Relaxed structures from a DFT study of gaseous SnCl4(py); name: tetrachloro(pyridine)tin

They can include metastable forms and fragments. An ion may have rearranged or come apart. Learned potentials proposed many of the starting structures.

The neutral form of SnCl4(py) (5 C, 4 Cl, 5 H, 1 N and 1 Sn atoms, singlet), relaxed in ωB97X-D3(BJ):
16
pbc="F F F"
Sn 2.537 -0.567 -0.117
Cl 2.69 1.495 0.925
Cl 2.075 -0.632 -2.385
Cl 2.146 -2.452 1.166
Cl 4.831 -0.902 -0.327
C -0.188 0.968 -0.602
C -1.518 1.363 -0.601
C -2.448 0.585 0.091
C -2.006 -0.558 0.753
C -0.654 -0.884 0.701
N 0.231 -0.134 0.036
H 0.574 1.546 -1.129
H -1.815 2.268 -1.134
H -3.504 0.868 0.112
H -2.694 -1.199 1.308
H -0.256 -1.766 1.202

The cation of SnCl4(py) (5 C, 4 Cl, 5 H, 1 N and 1 Sn atoms, charge +1, doublet), relaxed in ωB97X-D3(BJ):
16
pbc="F F F"
Sn 3.162 -0.697 0.409
Cl 2.912 1.494 0.927
Cl 2.034 -0.927 -1.64
Cl 1.985 -2.003 1.837
Cl 5.29 -1.34 0.09
C -0.317 1.151 -0.759
C -1.532 1.61 -0.252
C -2.428 0.683 0.288
C -2.109 -0.678 0.312
C -0.883 -1.089 -0.208
N -0.09 -0.149 -0.69
H 0.451 1.79 -1.203
H -1.759 2.678 -0.289
H -3.385 1.024 0.692
H -2.794 -1.423 0.725
H -0.539 -2.126 -0.24

The anion of SnCl4(py) (5 C, 4 Cl, 5 H, 1 N and 1 Sn atoms, charge -1, doublet), relaxed in ωB97X-D3(BJ):
16
pbc="F F F"
Sn 2.821 -0.579 0.079
Cl 2.986 1.933 0.171
Cl 2.279 -0.758 -2.24
Cl 2.044 -2.856 0.84
Cl 5.189 -1.079 -0.112
C -0.273 1.063 -0.451
C -1.624 1.401 -0.532
C -2.56 0.559 0.072
C -2.107 -0.585 0.728
C -0.735 -0.842 0.752
N 0.154 -0.032 0.179
H 0.506 1.686 -0.899
H -1.931 2.307 -1.061
H -3.629 0.792 0.028
H -2.802 -1.278 1.211
H -0.319 -1.733 1.233

The neutral form of SnCl3(py) (5 C, 3 Cl, 5 H, 1 N and 1 Sn atoms, doublet), relaxed in ωB97X-D3(BJ):
15
pbc="F F F"
Sn -0.333 2.791 0.486
Cl -2.679 2.288 0.48
Cl 0.975 2.642 2.515
Cl 0.66 3.033 -1.691
C -0.619 0.039 -0.922
C -0.504 -1.306 -1.245
C 0.246 -2.135 -0.41
C 0.849 -1.586 0.72
C 0.687 -0.228 0.975
N -0.031 0.558 0.166
H -1.193 0.729 -1.542
H -0.996 -1.69 -2.14
H 0.358 -3.198 -0.639
H 1.443 -2.196 1.404
H 1.136 0.258 1.843

The cation of SnCl3(py) (5 C, 3 Cl, 5 H, 1 N and 1 Sn atoms, charge +1, singlet), relaxed in ωB97X-D3(BJ):
15
pbc="F F F"
Sn -0.296 2.547 0.467
Cl -2.535 2.774 0.524
Cl 0.77 2.912 2.417
Cl 0.646 3.485 -1.35
C -0.647 -0.068 -0.96
C -0.518 -1.413 -1.258
C 0.257 -2.218 -0.418
C 0.878 -1.65 0.696
C 0.71 -0.296 0.94
N -0.039 0.467 0.12
H -1.243 0.607 -1.58
H -1.02 -1.822 -2.137
H 0.375 -3.284 -0.631
H 1.49 -2.247 1.376
H 1.171 0.205 1.795

The anion of SnCl3(py) (5 C, 3 Cl, 5 H, 1 N and 1 Sn atoms, charge -1, singlet), relaxed in ωB97X-D3(BJ):
15
pbc="F F F"
Sn 1.662 3.798 -1.222
Cl -0.665 3.13 -1.599
Cl 1.755 2.941 1.069
Cl 2.645 1.796 -2.253
C -1.557 -0.781 1.321
C -0.77 0.164 0.663
C 0.209 -0.286 -0.223
C 0.349 -1.663 -0.404
C -0.493 -2.522 0.305
N -1.434 -2.103 1.154
H -2.335 -0.457 2.024
H -0.908 1.235 0.828
H 0.845 0.423 -0.758
H 1.102 -2.064 -1.087
H -0.405 -3.61 0.182
